Relaxed structures: amorphous SiO2/HfO2 with an oxide layer of 75% Ra and 25% Ca

Each slab has the added oxide between SiO2 below and HfO2 above. Learned potentials melted, quenched and relaxed it. DFT then relaxed only its middle, for up to 12 steps.

A slab (Ca2Hf24O104Ra6Si24), relaxed in r2SCAN:
160
Lattice="10.5 0 0 0 10.5 0 0 0 30" pbc="T T F"
O 3.533 9.895 5.338
O 1.272 0.677 5.427
O 3.287 2.171 5.394
O 3.229 7.18 5.687
O 9.991 2.781 5.781
Si 2.821 0.724 5.941
O 2.45 4.68 5.904
O 9.232 0.253 6.13
O 5.011 3.895 6.081
Si 0.002 1.269 6.188
O 7.404 2.807 6.237
Si 3.462 3.5 6.301
Si 3.416 8.642 6.368
Si 2.376 6.126 6.599
Si 8.826 3.444 6.709
O 8.62 5.064 6.807
O 0.836 6.633 6.761
Si 6.089 3.212 7.085
O 1.993 8.897 7.164
O 4.726 8.61 7.302
O 7.237 9.408 7.255
Si 8.752 9.887 7.429
O 3.221 0.674 7.547
O 6.768 6.92 7.501
O 9.786 8.64 7.602
O 0.48 1.343 7.747
Si 0.744 7.982 7.691
O 5.498 1.942 7.907
O 3.233 3.182 7.9
Si 7.53 5.58 7.923
Si 6.188 8.374 7.919
O 6.457 4.384 8.136
O 3.021 6.167 8.114
O 9.069 2.975 8.251
Si 3.953 1.817 8.449
O 8.807 0.345 8.749
Si 9.789 1.639 8.808
O 8.393 5.91 9.228
O 1.141 7.557 9.237
O 6.115 8.578 9.506
Si 2.564 6.806 9.551
O 3.861 1.567 10.017
O 3.632 7.878 10.108
O 10.364 1.986 10.272
Si 8.161 5.409 10.748
O 2.43 5.701 10.737
Si 5.012 8.512 10.684
O 9.409 4.398 11.048
O 6.735 4.819 11.005
Ca 5.777 2.921 11.151
O 4.74 9.973 11.268
Si 10.256 3.101 11.443
Si 3.72 0.732 11.514
O 7.518 1.746 11.59
O 8.309 6.79 11.657
O 1.271 3.621 11.826
O 5.626 7.566 11.837
O 2.304 0.168 11.993
Si 1.787 5.134 12.105
O 4.277 1.862 12.497
O 0.586 6.147 12.548
Si 7.055 7.258 12.558
O 9.736 2.453 12.84
Si 8.129 2.075 12.993
Ca 1.329 8.922 13.007
O 2.752 5.042 13.439
O 7.389 8.563 13.446
O 6.651 6.059 13.611
O 7.334 3.398 13.667
Si 10.277 6.291 13.987
O 8.019 0.938 14.148
O 9.932 7.835 14.091
O 9.076 5.254 14.174
O 2.714 7.584 14.203
Ra 2.226 1.837 14.264
Si 7.502 4.882 14.359
O 0.206 10.288 14.445
Hf 8.831 9.602 14.487
Si 2.457 6.095 14.723
O 0.881 5.851 15.12
Ra 5.202 7.985 15.167
O 4.389 0.151 15.332
O 7.01 4.813 15.862
O 3.325 5.719 16.048
Ra 6.429 2.142 16.066
O 8.426 9.399 16.366
O 2.488 1.217 16.996
Ra 0.542 9.763 17.109
Hf 4.175 10.355 17.221
O 2.981 8.686 17.442
O 5.935 9.369 17.398
O 1.787 3.871 17.998
Hf 2.942 5.473 18.037
O 7.885 2.776 18.194
Ra 8.121 5.385 18.252
O 4.866 1.471 18.377
Hf 7.69 9.141 18.416
O 9.404 7.852 18.583
Hf 2.837 2.163 18.651
O 4.128 4.008 18.807
O 9.198 0.156 18.991
O 4.257 6.858 18.983
O 1.609 6.629 19.221
O 3.334 10.418 19.306
O 6.889 7.656 19.438
Hf 2.911 8.399 19.43
O 1.216 1.503 19.695
Hf 7.866 1.64 19.704
O 6.739 10.405 19.734
O 1.166 9.063 20.241
Hf 10.22 7.489 20.347
O 6.455 5.184 20.351
Hf 4.944 0.456 20.459
Hf 10.49 0.242 20.609
Hf 5.084 3.807 20.605
Ra 0.986 4.098 20.574
Hf 5.488 6.93 20.593
O 6.271 2.163 20.776
O 9.456 5.745 20.882
O 3.722 2.121 20.957
O 4.306 8.845 20.962
O 9.291 1.926 21.076
O 9.223 9.052 21.136
O 3.935 5.457 21.162
O 5.18 0.274 22.721
O 10.432 0.264 22.735
O 5.181 3.771 22.722
O 10.434 3.766 22.738
O 5.182 7.273 22.718
O 10.433 7.268 22.738
O 2.653 0.268 22.917
O 7.906 0.277 22.928
O 2.656 3.771 22.92
O 7.907 3.774 22.927
O 2.653 7.271 22.915
O 7.91 7.276 22.927
Hf 3.773 2.021 23.203
Hf 9.024 2.024 23.222
Hf 3.772 5.523 23.202
Hf 9.024 5.524 23.223
Hf 3.772 9.021 23.2
Hf 9.024 9.027 23.221
Hf 1.191 0.267 24.315
Hf 6.432 0.276 24.31
Hf 1.193 3.768 24.317
Hf 6.434 3.775 24.309
Hf 1.192 7.269 24.317
Hf 6.434 7.276 24.307
O 2.343 2.017 24.734
O 5.143 2.027 24.678
O 7.584 2.027 24.744
O 10.401 2.018 24.691
O 2.339 5.522 24.735
O 5.141 5.528 24.676
O 7.581 5.526 24.739
O 10.396 5.516 24.695
O 2.34 9.016 24.735
O 5.141 9.025 24.674
O 7.581 9.027 24.74
O 10.397 9.024 24.694

A slab (Ca2Hf24O104Ra6Si24), relaxed in r2SCAN:
160
Lattice="10.5 0 0 0 10.5 0 0 0 30" pbc="T T F"
O 6.418 1.572 5.462
O 6.151 4.342 5.488
O 4.098 6.416 5.464
O 1.29 6.825 5.508
O 8.534 3.008 5.635
O 9.166 7.465 5.608
O 7.341 9.453 5.769
O 0.769 2.7 6.034
Si 6.956 3.012 6.032
O 6.619 6.899 6.04
O 4.811 10.078 6.027
O 10.021 4.987 6.097
Si 5.498 5.743 6.096
Si 6.309 0.128 6.222
Si 10.364 6.546 6.238
Si 2.75 7.057 6.202
Si 7.791 7.989 6.322
Si 9.867 3.431 6.443
O 2.774 8.665 6.433
O 2.642 0.963 6.492
Si 3.431 10.082 6.856
Si 2.055 2.389 6.991
O 3.116 3.634 7.011
O 5.06 5.32 7.602
O 2.64 6.227 7.596
O 6.863 2.955 7.665
O 6.517 0.387 7.807
O 10.346 6.828 7.849
O 8.091 8.083 7.93
O 9.66 3.035 8.018
Si 3.524 4.917 7.955
O 1.585 2.335 8.549
O 3.594 10.123 8.463
Si 6.589 1.735 8.692
Si 9.029 7.041 8.769
O 8.13 5.674 8.943
Si 0.264 2.973 9.197
O 5.507 6.734 9.335
O 5.143 1.58 9.485
O 3.367 4.505 9.497
Si 4.361 0.151 9.798
O 7.69 1.657 9.889
O 0.763 4.337 9.939
Si 6.851 6.05 10.023
O 10.265 1.851 10.227
O 9.398 7.683 10.19
O 5.457 9.447 10.167
Si 5.335 7.88 10.493
Si 2.261 4.223 10.671
O 3.39 0.209 11.05
O 6.825 4.753 10.98
Si 8.836 1.74 11.052
O 6.746 7.321 11.179
O 3.863 7.702 11.226
O 2.369 2.88 11.486
O 1.02 7.347 11.533
Ca 1.356 0.923 11.741
Si 9.883 7.209 11.669
O 8.713 3.191 11.802
O 2.63 5.389 11.762
O 9.223 5.732 11.912
Si 2.546 6.978 11.978
Si 8.027 4.621 12.14
O 9.177 0.706 12.185
O 9.371 8.165 12.844
Ca 4.048 9.649 12.984
Ra 4.555 3.117 13.26
O 2.776 7.507 13.467
O 7.374 4.51 13.575
O 2.447 0.53 13.669
O 5.833 0.475 13.752
Si 9.298 8.645 14.398
Ra 8.682 2.095 14.586
O 7.973 9.619 14.627
O 0.056 9.576 14.728
Si 6.409 9.955 14.828
O 3.756 5.081 14.92
O 5.397 8.656 14.909
Hf 1.652 0.111 15.362
Hf 2.832 6.689 15.359
O 9.116 7.392 15.396
O 5.657 2.952 15.689
O 0.592 1.679 15.782
O 2.616 8.793 15.839
Ra 6.547 5.679 15.893
O 1.144 6.055 16.038
O 6.24 10.473 16.427
O 3.598 0.576 16.475
Hf 4.363 9.183 16.655
O 8.356 3.942 16.851
O 4.145 7.08 16.985
Hf 5.241 1.802 17.066
Ra 1.587 3.608 17.118
Hf 10.124 6.908 17.151
O 0.187 8.577 17.839
O 8.256 6.892 18.006
O 3.952 2.658 18.313
Si 8.176 3.262 18.262
O 6.873 2.197 18.353
O -0.001 5.406 18.535
Ra 8.558 10.037 18.524
O 9.493 2.351 18.646
O 4.669 9.047 18.659
Hf 4.24 6.914 19.072
O 5.888 5.943 19.187
O 1.661 1.264 19.481
O 2.371 6.444 19.529
O 7.71 4.09 19.635
Hf 7.795 6.424 19.811
Hf 3.271 2.32 20.135
O 7.109 8.28 20.079
Ra 1.526 9.21 20.139
O 1.787 3.712 20.232
Hf 0.119 2.252 20.303
Hf 0.711 5.553 20.334
O 6.719 0.662 20.427
Hf 5.583 9.461 20.484
Hf 6.645 2.59 20.67
O 9.747 7.073 20.688
O 4.135 0.531 20.818
O 4.88 3.526 20.754
O 9.799 0.554 20.852
O 9.866 4.046 20.933
O 4.399 7.807 20.866
O 2.883 2.27 22.459
O 8.133 2.27 22.462
O 2.883 5.772 22.459
O 8.133 5.771 22.461
O 2.884 9.27 22.459
O 8.133 9.268 22.461
O 0.16 2.267 22.661
O 5.412 2.269 22.657
O 0.161 5.766 22.66
O 5.412 5.768 22.656
O 0.162 9.267 22.658
O 5.411 9.269 22.656
Hf 4.301 0.52 22.943
Hf 9.55 0.515 22.946
Hf 4.3 4.019 22.942
Hf 9.549 4.016 22.947
Hf 4.299 7.519 22.942
Hf 9.549 7.516 22.947
Hf 1.636 2.266 24.046
Hf 6.886 2.268 24.047
Hf 1.637 5.766 24.046
Hf 6.886 5.768 24.047
Hf 1.638 9.265 24.045
Hf 6.885 9.268 24.046
O 2.933 0.518 24.416
O 8.182 0.517 24.419
O 2.932 4.018 24.415
O 8.181 4.019 24.42
O 2.933 7.519 24.417
O 8.182 7.519 24.421
O 0.491 0.515 24.472
O 5.74 0.519 24.468
O 0.491 4.017 24.474
O 5.741 4.02 24.47
O 0.493 7.516 24.471
O 5.741 7.519 24.468

A slab (Ca2Hf24O104Ra6Si24), relaxed in r2SCAN:
160
Lattice="10.5 0 0 0 10.5 0 0 0 30" pbc="T T F"
O 5.259 4.156 5.529
O 2.559 4.74 5.459
O 4.433 6.752 5.473
O 10.474 4.151 5.796
Si 4.066 5.213 5.907
O 2.59 8.597 5.906
O 5.955 1.586 6.014
O 5.133 9.379 5.969
O 7.864 3.404 6.207
O 10.284 9.016 6.184
Si 4.122 8.143 6.312
Si 6.244 3.152 6.393
Si 1.242 4.993 6.411
O 0.971 6.608 6.442
O 7.634 10.082 6.47
Si 6.064 0.06 6.627
Si 1.165 8.214 6.613
Si 9.262 3.897 6.871
Si 8.955 9.348 7.109
O 3.843 5.244 7.506
O 9.126 5.378 7.513
O 8.441 7.936 7.683
O 5.896 3.523 7.939
O 4.256 7.725 7.91
O 1.379 4.453 7.962
O 5.434 0.229 8.127
O 9.848 2.943 8.085
O 1.408 8.662 8.146
O 6.817 6.023 8.287
O 9.446 10.3 8.323
Si 8.358 6.497 8.363
Si 3.867 6.323 8.7
Si 6.134 4.733 9
Si 0.545 3.571 9.06
O 0.095 6.938 9.368
Si 1.43 7.771 9.478
O 2.56 6.584 9.564
Si 5.755 0.504 9.714
O 1.59 2.578 9.717
O 4.839 5.487 9.681
Si 8.988 0.028 9.863
O 7.39 0.417 9.906
O 8.459 6.365 10.029
O 6.971 4.138 10.246
O 10.46 4.501 10.23
O 10.197 0.992 10.336
O 5.206 1.923 10.276
Si 9.959 6.03 10.592
O 4.865 9.926 10.648
O 2.417 0.551 10.903
Si 1.143 1.521 10.852
O 1.647 8.493 10.879
O 9.123 9.269 10.908
Ca 2.511 5.239 11.616
Si 3.705 10.47 11.712
Si 4.775 2.482 11.785
O 3.466 3.342 11.836
Si 7.335 3.958 11.843
O 8.639 2.965 11.862
O 0.084 6.346 12
O 4.366 6.318 12.165
O 0.722 2.162 12.287
Ca 6.452 7.211 12.43
O 6.09 3.105 12.501
Si 1.748 8.456 12.505
Si 9.293 9.454 12.54
O 4.432 1.091 12.627
O 7.567 5.29 12.682
O 3.027 9.458 12.77
O 9.156 0.574 12.864
Si 9.64 2.179 12.859
O 0.356 9.113 13.051
O 2.249 7.194 13.403
O 8.247 8.584 13.361
Si 3.918 6.595 13.7
O 4.974 7.723 14.185
O 9.743 2.778 14.318
O 3.589 5.267 14.53
Ra 9.633 6.039 14.797
Ra 2.321 2.904 14.882
Ra 9.496 0.331 15.66
Ra 6.132 3.76 15.997
Ra 6.404 8.841 16.149
Ra 2.46 8.945 16.12
O 7.652 6.463 16.463
O 0.995 1.484 16.646
O 4.081 2.033 16.587
O 7.545 1.365 16.675
O 0.487 7.324 16.711
O 4.435 7.56 16.934
O 5.804 0.042 18.363
O 9.569 0.04 18.366
Hf 4.311 1.46 18.427
O 5.854 5.307 18.384
O 9.555 5.297 18.382
O 2.472 5.529 18.448
Hf 7.739 6.408 18.434
O 2.521 0.324 18.506
O 6.058 2.647 18.465
O 9.402 2.57 18.46
O 2.406 8.041 18.497
Hf 0.634 1.404 18.56
Hf 7.705 1.439 18.642
Hf 0.641 6.832 18.622
Hf 4.209 6.812 18.686
O 9.133 7.818 18.916
O 6.386 7.867 18.922
O 0.977 3.017 19.737
O 3.951 3.006 19.706
Hf 9.49 4.023 19.936
Hf 5.95 4.048 19.977
Hf 2.466 4.336 20.045
Hf 2.471 9.404 20.007
Hf 5.816 9.427 20.039
Hf 9.592 9.395 20.033
O 7.718 2.899 20.25
O 0.738 8.236 20.214
O 4.176 8.22 20.198
O 7.704 10.443 20.348
O 0.695 0.257 20.437
O 7.7 5.423 20.365
O 4.234 0.254 20.477
O 4.262 5.45 20.501
O 0.668 5.468 20.473
O 2.461 4.3 22.124
O 5.963 4.301 22.125
O 9.464 4.3 22.123
O 2.463 9.549 22.126
O 9.464 9.55 22.126
O 5.961 9.55 22.126
O 2.463 1.575 22.318
O 5.963 1.576 22.32
O 9.46 1.576 22.318
O 2.462 6.827 22.316
O 5.962 6.827 22.319
O 9.462 6.826 22.318
Hf 0.711 0.461 22.608
Hf 4.212 0.46 22.609
Hf 7.711 0.461 22.609
Hf 0.711 5.711 22.606
Hf 4.212 5.712 22.607
Hf 7.712 5.712 22.607
Hf 2.463 3.046 23.707
Hf 5.963 3.047 23.707
Hf 9.462 3.047 23.707
Hf 2.462 8.296 23.708
Hf 5.963 8.297 23.709
Hf 9.463 8.296 23.709
O 0.711 1.9 24.13
O 4.212 1.9 24.133
O 7.712 1.899 24.136
O 0.711 4.341 24.081
O 4.211 4.341 24.081
O 7.714 4.34 24.08
O 0.712 7.149 24.132
O 4.211 7.149 24.133
O 7.713 7.148 24.134
O 0.713 9.591 24.083
O 4.212 9.591 24.084
O 7.712 9.589 24.083

A slab (Ca2Hf24O104Ra6Si24), relaxed in r2SCAN:
160
Lattice="10.5 0 0 0 10.5 0 0 0 30" pbc="T T F"
O 8.712 0.802 5.47
O 3.571 0.845 5.637
O 0.924 1.578 5.584
O 3.072 6.178 5.625
O 9.361 3.34 5.712
O 2.744 3.464 5.725
O 8.337 8.736 5.911
O 6.132 10.405 5.868
Si 9.87 1.815 6.049
O 0.664 5.128 6.033
O 8.807 6.131 6.121
O 4.128 8.732 6.095
Si 2.43 1.911 6.154
Si 7.721 10.218 6.213
Si 2.249 4.91 6.274
Si 4.583 10.281 6.395
Si 9.651 4.77 6.455
Si 3.612 7.319 6.682
Si 8.448 7.494 6.951
O 4.711 6.505 7.56
O 7.008 7.413 7.645
O 9.931 1.533 7.653
O 2.352 7.602 7.691
O 2.51 1.845 7.781
O 7.852 10.403 7.826
O 2.392 4.998 7.899
O 4.439 0.126 7.998
O 9.295 4.494 8.028
O 9.434 7.773 8.229
O 7.606 2.42 8.322
O 6.715 4.896 8.41
Si 6.062 6.389 8.42
Si 8.604 1.15 8.507
Si 2.115 6.365 8.73
Si 3.667 1.329 8.799
Si 7.96 3.932 8.78
O 4.771 2.489 9.175
O 0.611 6.241 9.255
Si 9.832 7.122 9.635
O 5.888 7.02 9.882
O 8.841 0.777 10.068
O 2.937 6.599 10.114
Ca 6.338 0.13 10.242
O 3.047 0.742 10.185
O 8.436 3.651 10.278
O 8.709 6.191 10.331
O 10.101 8.412 10.529
O 0.749 1.819 10.59
Si 4.849 2.94 10.812
O 5.529 4.403 10.977
O 3.26 3.02 11.249
Si 9.932 1.159 11.258
Si 2.24 1.743 11.267
Si 8.987 4.842 11.267
Si 5.833 7.736 11.337
O 5.745 1.806 11.527
O 4.299 8.324 11.485
O 6.758 9.008 11.548
Si 2.96 7.335 11.585
O 10.43 4.716 11.813
O 1.802 8.506 11.822
Si 0.177 8.685 12.014
O 10.344 10.317 12.15
O 7.819 4.766 12.411
Si 6.191 4.967 12.385
O 9.388 1.994 12.501
O 5.998 6.579 12.47
O 2.034 1.24 12.762
O 3.036 6.461 12.893
O 10.006 7.868 13.184
Ca 7.266 2.361 13.49
O 5.694 4.096 13.6
Ra 3.631 9.89 13.848
Ra 0.754 5.629 13.974
Hf 0.235 1.151 14.064
O 6.046 0.695 14.587
Ra 8.062 8.897 14.912
O 0.639 9.983 14.919
O 8.99 1.219 15.097
Ra 5.021 5.684 15.541
O 1.341 1.847 15.597
O 4.238 2.297 15.632
O 7.661 6.291 15.579
O 5.228 8.397 15.641
O 9.466 3.964 15.741
Si 5.65 1.505 15.912
O 2.149 4.691 16.237
O 6.739 2.658 16.291
Hf 8.759 2.361 16.712
Hf 2.76 2.795 16.748
O 2.683 9.432 16.741
Hf 8.889 5.587 16.819
O 0.261 6.454 16.83
Hf 1.014 0.036 16.912
O 5.363 0.522 17.196
Hf 4.557 9.178 17.233
Si 1.614 5.736 17.389
O 9.888 9.393 17.407
O 10.347 1.661 17.784
O 2.849 6.673 17.794
O 2.558 1.245 18.005
O 7.93 0.98 18.169
O 3.832 3.735 18.243
O 8.396 7.015 18.216
O 8.583 4.042 18.254
O 1.159 4.732 18.661
O 4.841 8 18.775
Hf 9.866 8.113 18.929
O 0.792 10.234 19.281
Hf 9.412 0.647 19.359
Ra 6.195 2.339 19.44
O 1.07 7.422 19.529
Hf 2.983 7.571 19.722
Hf 9.962 4.002 19.777
Hf 2.744 3.966 19.896
Ra 6.595 6.428 19.947
Hf 2.306 0.756 19.985
O 1.16 2.653 20.128
O 8.981 9.331 20.258
O 3.354 9.52 20.34
O 8.982 2.334 20.42
O 3.658 5.773 20.424
O 3.732 2.277 20.47
O 9.299 5.695 20.453
O 2.392 0.601 22.084
O 7.645 0.595 22.082
O 2.393 4.088 22.075
O 7.647 4.106 22.074
O 2.398 7.577 22.08
O 7.65 7.606 22.073
O 4.917 0.598 22.278
O 10.171 0.597 22.288
O 4.922 4.097 22.262
O 10.17 4.099 22.276
O 4.923 7.593 22.264
O 10.177 7.6 22.273
Hf 3.801 2.349 22.564
Hf 9.058 2.349 22.567
Hf 3.802 5.844 22.558
Hf 9.057 5.852 22.56
Hf 3.809 9.343 22.562
Hf 9.058 9.347 22.571
Hf 1.142 0.595 23.672
Hf 6.389 0.599 23.663
Hf 1.142 4.095 23.663
Hf 6.386 4.101 23.654
Hf 1.141 7.591 23.665
Hf 6.391 7.597 23.655
O 2.432 2.348 24.04
O 7.678 2.355 24.029
O 2.431 5.835 24.035
O 7.678 5.856 24.025
O 2.433 9.339 24.029
O 7.681 9.348 24.038
O 10.491 2.35 24.097
O 5.239 2.354 24.087
O 5.237 5.848 24.084
O 10.488 5.849 24.092
O 5.242 9.345 24.086
O 10.493 9.341 24.102

A slab (Ca2Hf24O104Ra6Si24), relaxed in r2SCAN:
160
Lattice="10.5 0 0 0 10.5 0 0 0 30" pbc="T T F"
O 4.519 5.859 5.344
O 4.384 8.617 5.446
O 6.736 7.377 5.483
O 4.951 3.143 5.678
O 8.844 5.83 5.821
O 5.227 0.574 5.88
Si 5.155 7.275 5.867
O 8.979 3.137 6.02
O 2.621 10.382 6.133
O 0.638 4.596 6.277
Si 4.517 4.554 6.335
Si 8.043 7.101 6.418
Si 4.161 9.939 6.352
O 8.569 0.456 6.526
Si 9.541 4.578 6.537
O 9.036 8.365 6.48
O 1.422 2.11 6.588
Si 5.426 1.963 6.695
Si 8.461 1.982 7.042
O 3.075 4.313 7.028
Si 1.624 3.633 7.142
Si 1.598 0.597 7.168
O 6.899 2.22 7.261
Si 9.264 9.726 7.316
O 5.689 4.797 7.442
O 0.322 10.137 7.361
O 5.017 7.252 7.493
O 7.51 6.721 7.915
O 4.508 1.939 8.049
O 4.37 9.854 7.992
O 9.303 4.631 8.17
Si 6.006 6.187 8.214
O 9.339 2.092 8.423
O 2.257 0.732 8.647
O 1.1 3.578 8.695
Si 3.866 0.668 8.833
O 8.564 9.489 8.784
Si 10.008 3.449 9.055
O 5.97 6.106 9.782
O 4.066 0.492 10.428
Si 8.554 9.465 10.421
O 9.72 3.629 10.618
O 3.925 4.973 10.859
O 8.285 7.915 10.92
O 10.042 9.963 10.925
Ca 7.727 2.115 11.047
O 7.469 10.468 11.026
Si 5.42 5.475 11.14
O 10.19 6.12 11.313
O 6.388 4.139 11.506
O 1.657 4.339 11.478
O 1.684 0.896 11.593
Si 0.113 4.608 11.674
Si 3.199 0.332 11.856
Si 8.963 6.925 12.021
Si 0.233 0.381 12.066
Si 2.915 5.142 12.13
O 2.442 6.694 12.348
O 2.954 9.245 12.272
O 9.789 1.674 12.386
O 5.487 6.464 12.367
O 8.072 5.733 12.662
O 4.029 1.046 12.992
Si 7.147 4.446 12.961
O 8.014 3.07 13.109
O 10.29 4.162 13.175
O 9.459 7.878 13.204
Si 2.669 7.993 13.294
O 3.552 4.607 13.492
O 0.277 10.167 13.511
Si 9.56 2.767 13.617
Ra 6.136 9.66 13.583
O 6.206 4.389 14.233
Si 10.365 8.755 14.223
O 3.925 7.868 14.302
O 1.361 8.078 14.313
Hf 5.048 6.102 14.469
Ca 4.338 2.578 14.621
O 6.777 7.049 14.937
O 6.085 1.353 15.102
O 9.88 2.471 15.105
O 9.47 9.054 15.504
O 4.362 5.493 16.143
O 6.377 9.336 16.317
Hf 7.775 7.853 16.489
Hf 6.006 0.649 16.935
O 4.081 1.579 16.915
Ra 10.022 0.782 17.145
O 9.493 6.855 17.109
Ra 6.639 4.171 17.164
Ra 3.404 7.693 17.253
Ra 0.327 4.599 17.508
O 7.58 1.491 17.62
O 6.694 6.762 17.712
O 8.238 8.835 18.509
O 0.817 9.419 18.587
O 1.741 2.474 18.671
Hf 3.699 1.875 18.826
O 1.335 6.837 18.755
Hf 9.989 7.806 18.843
O 8.686 3.935 18.856
O 4.808 3.493 18.988
O 5.295 0.49 19.113
O 4.963 8.243 19.184
Hf 6.877 7.486 19.573
O 8.795 6.541 19.927
O 3.003 0.426 20.183
O 0.967 4.726 20.179
Ra 7.919 0.925 20.341
O 6.427 5.681 20.324
O 0.154 0.95 20.377
O 3.563 5.86 20.463
Hf 4.65 9.582 20.52
Hf 1.277 9.866 20.461
Hf 1.185 2.755 20.607
Hf 8.332 4.625 20.594
Hf 4.868 4.414 20.73
Hf 1.758 6.442 20.673
O 0.077 8.262 20.914
O 3.157 3.122 21.136
O 2.919 8.51 21.095
O 6.524 8.9 21.094
O 6.689 3.343 21.174
O 9.804 3.277 21.253
O 1.334 1.733 22.796
O 4.827 1.731 22.797
O 8.321 1.731 22.797
O 1.331 6.989 22.771
O 4.824 6.984 22.775
O 8.323 6.986 22.772
O 1.331 4.259 22.981
O 4.826 4.257 22.991
O 8.327 4.256 22.986
O 1.333 9.516 22.969
O 4.836 9.514 22.972
O 8.331 9.514 22.97
Hf 10.082 8.399 23.249
Hf 3.078 3.141 23.283
Hf 6.576 3.143 23.284
Hf 10.079 3.145 23.278
Hf 3.083 8.397 23.251
Hf 6.581 8.396 23.253
Hf 1.334 0.475 24.373
Hf 4.833 0.475 24.376
Hf 8.331 0.475 24.375
Hf 1.33 5.737 24.36
Hf 4.827 5.737 24.367
Hf 8.328 5.737 24.362
O 10.08 1.77 24.748
O 3.076 7.029 24.728
O 6.576 7.03 24.73
O 10.078 7.029 24.721
O 3.08 1.769 24.757
O 6.576 1.771 24.758
O 3.075 4.587 24.803
O 6.579 4.59 24.801
O 10.081 4.59 24.796
O 3.084 9.825 24.787
O 6.585 9.826 24.792
O 10.083 9.827 24.787

A slab (Ca2Hf24O104Ra6Si24), relaxed in r2SCAN:
160
Lattice="10.5 0 0 0 10.5 0 0 0 30" pbc="T T F"
O 7.79 6.24 5.443
O 10.41 6.859 5.433
O 4.939 6.402 5.494
O 6.233 4.165 5.668
O 9.533 4.225 5.773
O 2.525 7.428 5.817
O 0.733 9.463 5.804
O 2.498 0.951 5.983
Si 6.339 5.727 5.998
Si 9.263 5.832 6.025
O 10.414 1.648 6.089
O 7.831 2.153 6.064
O 5.089 1.95 6.227
Si 0.988 7.881 6.153
Si 1.001 0.464 6.431
Si 6.422 2.822 6.535
Si 9.294 2.764 6.499
Si 3.802 6.824 6.61
Si 3.625 1.691 6.894
O 2.949 3.075 7.381
O 3.467 5.588 7.643
O 6.349 5.993 7.604
O 9.305 6.053 7.649
O 4.55 7.909 7.575
O 0.857 7.606 7.756
O 0.977 0.293 8.036
O 1.061 4.887 7.992
O 3.947 0.714 8.128
O 9.174 3.035 8.122
O 6.599 3.22 8.122
O 7.126 8.416 8.079
Si 2.572 4.368 8.255
Si 5.906 7.375 8.31
Si 0.24 6.236 8.385
O 9.079 9.995 8.768
O 6.504 0.295 8.873
Si 7.905 3.385 9.099
Si 7.565 9.588 9.098
Si 4.899 0.273 9.341
Si 0.084 10.38 9.326
O 3.042 4.223 9.763
O 1.139 9.299 9.933
O 4.054 9.415 9.851
O 0.397 6.426 9.982
O 5.861 7.167 9.961
O 7.852 2.083 10.125
O 7.982 4.426 10.355
O 10.313 0.858 10.566
O 4.838 1.262 10.634
Si 2.608 9.289 10.639
O 7.313 9.195 10.675
O 0.97 3.082 10.88
Si 2.311 3.899 11.146
O 2.417 7.819 11.35
Si 6.603 7.827 11.284
Si 7.921 3.076 11.42
Si 1.183 6.735 11.377
O 2.673 0.137 11.589
Si 0.164 1.918 11.737
Si 3.789 1.355 11.888
O 1.939 5.331 11.856
O 7.846 6.96 11.868
O 3.295 2.929 11.983
O 9.329 2.786 12.176
O 6.728 2.854 12.408
O 0.02 7.104 12.439
O 5.615 8.266 12.507
Ca 6.61 0.573 12.98
Si 8.965 7.252 13.044
O 0.89 1.478 13.067
O 4.401 0.99 13.295
O 8.743 8.726 13.658
Ra 0.441 4.198 14.115
O 8.841 6.105 14.16
Si 5.104 8.198 14.159
Ca 2.384 10.495 14.179
Ra 5.496 4.138 14.251
O 3.554 8.591 14.37
O 8.06 0.979 14.582
O 5.394 6.768 14.824
O 6.012 9.441 14.851
O 2.833 3.887 15.196
Hf 8.103 9.505 15.437
O 7.663 4.137 15.971
O 5.045 2.174 16.122
O 10.336 2.853 16.189
Hf 8.537 5.91 16.208
O 2.981 0.549 16.296
Hf 8.764 1.712 16.315
O 10.446 5.484 16.448
O 8.118 7.847 16.538
O 9.619 10.416 16.483
Hf 3.155 2.607 16.567
Ra 3.207 6.703 16.727
Hf 5.091 0.113 16.801
O 7.103 0.291 16.965
O 3.813 4.096 17.903
O 4.884 8.867 17.95
Hf 10.35 4.055 17.953
O 1.518 2.693 18.13
O 8.914 2.515 18.331
Ra 6.337 3.581 18.264
O 8.598 5.376 18.285
O 4.764 1.038 18.492
O 1.307 5.264 18.846
Ra 1.742 0.092 19.022
Ra 8.362 9.309 19.012
Hf 2.676 3.717 19.456
O 2.919 7.585 19.492
O 6.697 7.166 19.799
Hf 4.937 8.322 19.915
O 6.935 1.758 20.218
Hf 8.278 5.95 20.197
O 3.329 2.122 20.338
O 10.106 7.049 20.257
O 9.963 0.601 20.369
Hf 8.862 2.219 20.383
O 9.903 4.08 20.412
Hf 1.541 6.544 20.411
Hf 5.049 1.062 20.467
O 6.26 9.751 20.562
O 3.658 9.866 20.628
O 7.018 4.523 20.681
O 3.09 5.126 20.758
O 1.466 3.018 22.27
O 4.964 3.017 22.27
O 8.465 3.017 22.272
O 1.463 8.268 22.272
O 4.965 8.268 22.274
O 8.465 8.268 22.274
O 1.466 0.293 22.466
O 4.967 0.292 22.466
O 8.465 0.292 22.471
O 1.468 5.543 22.464
O 4.965 5.542 22.467
O 8.466 5.541 22.47
Hf 3.216 4.428 22.755
Hf 6.714 4.429 22.755
Hf 10.217 4.429 22.755
Hf 3.215 9.68 22.755
Hf 6.715 9.678 22.76
Hf 10.216 9.678 22.758
Hf 1.467 1.765 23.854
Hf 4.966 1.763 23.854
Hf 8.465 1.764 23.855
Hf 1.467 7.013 23.854
Hf 4.965 7.013 23.856
Hf 8.466 7.013 23.856
O 3.215 3.057 24.227
O 6.712 3.056 24.226
O 10.216 3.055 24.225
O 3.212 8.307 24.226
O 6.715 8.306 24.231
O 10.216 8.303 24.228
O 3.217 0.617 24.28
O 6.715 0.616 24.285
O 10.216 0.616 24.281
O 3.216 5.866 24.283
O 6.714 5.867 24.28
O 10.219 5.864 24.279
